Relaxed structures from a DFT study of the aqueous cleavage of the Ge-Si bond of GeH(GeH3)2-SiH3 (a cluster model of SiGe) by HF2⁻; 3 further explicit waters

They can include metastable forms and fragments. Learned potentials proposed many of the starting structures.

The reactants' complex (2 F, 3 Ge, 17 H, 3 O and 1 Si atoms, charge -1, singlet), relaxed in B3LYP-D4 in a continuum of water:
26
pbc="F F F"
Ge 3.368 -0.323 -0.565
Ge 1.928 -0.137 1.394
Ge 1.25 2.187 1.701
Si 0.07 -1.632 1.238
F -2.891 -2.139 -2.172
F -1.185 -0.944 -3.11
O -2.25 1.352 0.329
O -3.799 -0.976 0.128
O -0.392 1.127 -1.67
H 4.637 0.541 -0.399
H 3.805 -1.783 -0.81
H 2.616 0.169 -1.82
H 2.756 -0.546 2.639
H 1.002 2.879 0.346
H 2.352 2.971 2.446
H -0.049 2.279 2.532
H -0.972 -1.288 2.241
H 0.525 -3.025 1.499
H -0.535 -1.587 -0.114
H -2.053 -1.557 -2.634
H -1.793 1.452 1.178
H -1.528 1.277 -0.345
H -3.246 -0.169 0.225
H -3.471 -1.402 -0.693
H 0.506 0.937 -1.358
H -0.652 0.337 -2.207

The products' complex (2 F, 3 Ge, 17 H, 3 O and 1 Si atoms, charge -1, singlet), relaxed in B3LYP-D4 in a continuum of water:
26
pbc="F F F"
Ge -2.309 -1.553 0.543
Ge -0.516 -1.602 -1.102
Ge 0.663 0.401 -1.834
Si -2.491 2.52 -0.355
F -1.645 -1.753 -2.647
F 0.794 -1.534 0.667
O 3.436 1.038 1.295
O 3.376 -1.586 0.238
O 0.767 0.64 2.138
H -3.695 -1.504 -0.136
H -2.25 -2.814 1.432
H -2.18 -0.321 1.46
H 0.173 -2.956 -1.36
H 0.074 0.928 -3.161
H 2.161 0.104 -2.053
H 0.55 1.523 -0.783
H -3.886 2.765 0.091
H -2.048 3.642 -1.22
H -1.605 2.431 0.83
H -2.434 1.253 -1.121
H 3.538 0.142 0.906
H 2.511 1.027 1.626
H 3.76 -2.234 0.847
H 2.395 -1.632 0.397
H 0.147 1.257 1.721
H 0.715 -0.182 1.583

An intermediate (2 F, 3 Ge, 17 H, 3 O and 1 Si atoms, charge -1, singlet), relaxed in B3LYP-D4 in a continuum of water:
26
pbc="F F F"
Ge -1.196 1.689 0.715
Ge 1.123 1.422 -0.008
Ge 2.147 -0.57 -0.985
Si -0.847 0.91 -3.006
F 1.922 1.337 1.706
F -1.143 0.021 4.361
O 0.656 -0.744 2.921
O -1.969 -1.649 -1.13
O -0.325 -2.319 0.96
H -1.15 2.453 2.056
H -1.983 2.525 -0.31
H -1.895 0.341 0.934
H 1.766 2.743 -0.482
H 1.133 -1.387 -1.798
H 2.727 -1.437 0.149
H 3.296 -0.122 -1.911
H 0.057 0.628 -4.205
H 0.262 1.593 -2.172
H -1.438 2.218 -3.529
H -0.4 -0.284 3.745
H 0.296 -1.261 2.151
H 1.157 0.008 2.536
H -1.695 -0.876 -1.709
H -2.02 -2.399 -1.742
H 0.407 -2.81 0.558
H -0.887 -2.03 0.196
